Relaxed structures from a DFT study of these cases:
- (cyclopentadienyl)tris(dimethylamido)hafnium adsorbed on a full inhibitor layer of trichloro(propyl)silane (bound by Si(nPr)Cl3 → SiC3H7* + 3 Cl*; 1.3 per nm²) on bare W(110)
- the reaction HfCp(NMe2)3 → C11H22HfN3* + H* (by C-H scission; HfCp(NMe2)3 = (cyclopentadienyl)tris(dimethylamido)hafnium) at a full inhibitor layer of trichloro(propyl)silane (bound by Si(nPr)Cl3 → SiC3H7* + 3 Cl*; 1.3 per nm²) on bare W(110)
- (cyclopentadienyl)tris(dimethylamido)hafnium adsorbed on a full inhibitor layer of trichloro(propyl)silane (bound by Si(nPr)Cl3 → SiC3H7* + 3 Cl*; 1.3 per nm²), less one molecule per cell, on bare W(110)
- the reaction HfCp(NMe2)3 → C11H22HfN3* + H* (by C-H scission; HfCp(NMe2)3 = (cyclopentadienyl)tris(dimethylamido)hafnium) at a full inhibitor layer of trichloro(propyl)silane (bound by Si(nPr)Cl3 → SiC3H7* + 3 Cl*; 1.3 per nm²), less one molecule per cell, on bare W(110)

They can include metastable forms and reference structures, such as a clean host or a free molecule. Learned potentials proposed many of the starting structures, and made any amorphous part.

A slab (C3Cl3H7SiW84), relaxed in r2SCAN+rVV10 with the first 42 atoms held:
98
Lattice="12.9382 0 0 -5.9863 11.47 0 0 0 25" pbc="T T F"
W 3.862 0.273 6
W 11.586 0.819 6
W 6.373 1.365 6
W 1.159 1.912 6
W 8.883 2.458 6
W 3.669 3.004 6
W -1.545 3.55 6
W 6.179 4.096 6
W 0.965 4.643 6
W 8.69 5.189 6
W 3.476 5.735 6
W -1.738 6.281 6
W 5.986 6.827 6
W 0.772 7.374 6
W 8.497 7.92 6
W 3.283 8.466 6
W -1.931 9.012 6
W 5.793 9.558 6
W 0.579 10.104 6
W -4.635 10.651 6
W 3.09 11.197 6
W 0 0 8.235
W 7.724 0.546 8.235
W 2.51 1.092 8.235
W 10.235 1.639 8.235
W 5.021 2.185 8.235
W -0.193 2.731 8.235
W 7.531 3.277 8.235
W 2.317 3.823 8.235
W 10.042 4.37 8.235
W 4.828 4.916 8.235
W -0.386 5.462 8.235
W 7.338 6.008 8.235
W 2.124 6.554 8.235
W -3.09 7.101 8.235
W 4.635 7.647 8.235
W -0.579 8.193 8.235
W 7.145 8.739 8.235
W 1.931 9.285 8.235
W -3.283 9.832 8.235
W 4.441 10.378 8.235
W -0.772 10.924 8.235
W 0.756 7.391 10.425
W 3.857 0.281 10.483
W 11.588 0.817 10.473
W 6.386 1.368 10.459
W 1.168 1.93 10.493
W 8.897 2.444 10.462
W 3.671 3.015 10.506
W -1.539 3.547 10.472
W 6.197 4.077 10.461
W 0.963 4.652 10.476
W 8.695 5.184 10.473
W 3.468 5.732 10.472
W -1.739 6.289 10.472
W 5.983 6.815 10.486
W 8.497 7.923 10.482
W 3.282 8.469 10.476
W -1.94 9.018 10.479
W 5.789 9.545 10.479
W 0.576 10.106 10.471
W -4.641 10.662 10.466
W 3.096 11.195 10.468
W 12.931 0.003 12.625
W 7.72 0.565 12.623
W 10.238 1.634 12.63
W -0.19 2.725 12.63
W 7.515 3.256 12.641
W 10.075 4.373 12.613
W -0.375 5.43 12.616
W 2.058 6.609 12.615
W -0.545 8.201 12.644
W 7.099 8.722 12.629
W 1.927 9.318 12.637
W 4.431 10.375 12.634
W -0.735 10.951 12.606
W 2.471 1.03 12.678
W 5.003 2.158 12.67
W 4.905 4.917 12.675
W 7.396 6.076 12.671
W -3.104 7.039 12.656
W 4.592 7.651 12.701
W -3.274 9.873 12.668
W 2.354 3.891 12.787
Si 3.424 5.796 14.453
Cl -2.291 8.407 14.548
Cl 3.308 2.251 14.622
Cl 6.671 4.672 14.575
C 3.521 5.817 16.332
H 4.443 6.342 16.607
H 2.194 7.498 16.592
H 3.633 4.784 16.681
H 1.397 5.946 16.692
C 2.305 6.482 16.985
C 2.422 6.521 18.503
H 3.309 7.079 18.811
H 2.505 5.513 18.916
H 1.551 6.998 18.956

A slab (C14Cl3H30HfN3SiW84), relaxed in r2SCAN+rVV10 with the first 42 atoms held:
136
Lattice="12.9382 0 0 -5.9863 11.47 0 0 0 27.5" pbc="T T F"
W 3.862 0.273 6
W 11.586 0.819 6
W 6.373 1.365 6
W 1.159 1.912 6
W 8.883 2.458 6
W 3.669 3.004 6
W -1.545 3.55 6
W 6.179 4.096 6
W 0.965 4.643 6
W 8.69 5.189 6
W 3.476 5.735 6
W -1.738 6.281 6
W 5.986 6.827 6
W 0.772 7.374 6
W 8.497 7.92 6
W 3.283 8.466 6
W -1.931 9.012 6
W 5.793 9.558 6
W 0.579 10.104 6
W -4.635 10.651 6
W 3.09 11.197 6
W 0 0 8.235
W 7.724 0.546 8.235
W 2.51 1.092 8.235
W 10.235 1.639 8.235
W 5.021 2.185 8.235
W -0.193 2.731 8.235
W 7.531 3.277 8.235
W 2.317 3.823 8.235
W 10.042 4.37 8.235
W 4.828 4.916 8.235
W -0.386 5.462 8.235
W 7.338 6.008 8.235
W 2.124 6.554 8.235
W -3.09 7.101 8.235
W 4.635 7.647 8.235
W -0.579 8.193 8.235
W 7.145 8.739 8.235
W 1.931 9.285 8.235
W -3.283 9.832 8.235
W 4.441 10.378 8.235
W -0.772 10.924 8.235
W 6.192 4.081 10.448
W 0.745 7.39 10.428
W 3.859 0.271 10.466
W 11.58 0.802 10.482
W 6.383 1.362 10.483
W 1.17 1.925 10.472
W 8.886 2.426 10.484
W 3.67 3.015 10.498
W -1.552 3.538 10.465
W 0.957 4.652 10.47
W 8.687 5.176 10.454
W 3.462 5.736 10.47
W -1.742 6.284 10.461
W 5.977 6.82 10.481
W 8.498 7.919 10.46
W 3.292 8.482 10.496
W -1.94 9.02 10.473
W 5.788 9.548 10.483
W 0.591 10.12 10.483
W -4.64 10.657 10.468
W 3.102 11.213 10.503
W 0.039 0.025 12.608
W 5.037 2.103 12.617
W -0.214 2.766 12.587
W 7.53 3.277 12.62
W 9.991 4.401 12.602
W -0.429 5.499 12.608
W 7.347 6.045 12.603
W 2.036 6.572 12.618
W -3.12 7.072 12.625
W -0.621 8.165 12.624
W 1.955 9.27 12.603
W -0.756 10.963 12.602
W 2.478 1.104 12.681
W 2.323 3.863 12.739
W 4.897 4.875 12.686
W 4.62 7.538 12.723
W 7.127 8.701 12.669
W -3.284 9.845 12.656
W 7.808 0.506 12.848
W 10.229 1.619 12.77
W 4.507 10.33 12.788
H -4.101 8.491 13.706
Si 3.413 5.784 14.447
C 6.305 10.214 14.392
H -0.402 3.322 14.534
Cl 5.879 3.459 14.559
Cl -1.604 9.721 14.592
H 6.881 9.292 14.702
Cl 2.536 2.354 14.843
H 10.275 4.388 14.78
H 2.378 9.392 14.765
N 10.685 2.284 14.924
N 4.943 10.08 14.933
H 6.893 11.037 14.869
H -0.249 1.585 15.149
H 5.215 7.985 15.061
H 0.632 9.559 15.111
N 1.717 11.401 15.082
C -0.838 2.496 15.198
H 5.726 0.699 15.27
H 8.887 3.347 15.283
C 1.614 9.96 15.345
C 9.964 3.475 15.365
Hf 9.8 0.375 15.476
C 4.83 8.824 15.674
C 6.649 0.63 15.847
H 1.159 7.156 15.901
H 3.8 8.6 15.934
H 6.966 1.642 16.096
H -0.659 2.971 16.17
H 1.406 4.706 16.346
C 3.399 5.525 16.328
H 10.227 3.747 16.397
H 1.822 9.713 16.395
H 3.948 4.594 16.507
H 5.441 8.855 16.585
H 6.425 0.097 16.774
H 3.969 6.323 16.818
C 1.987 5.436 16.92
C 1.259 6.772 16.921
H 0.255 6.685 17.341
H 1.807 7.511 17.517
H 11.372 2.204 17.635
H 6.11 11.103 17.594
C 11.087 0.009 17.675
C 10.703 1.363 17.679
C 9.297 1.433 17.801
C 3.926 10.703 17.849
C 8.821 0.11 17.936
H 8.704 2.334 17.854
H 2.049 5.048 17.943
H 3.874 9.632 17.948
H 1.814 11.289 18.111
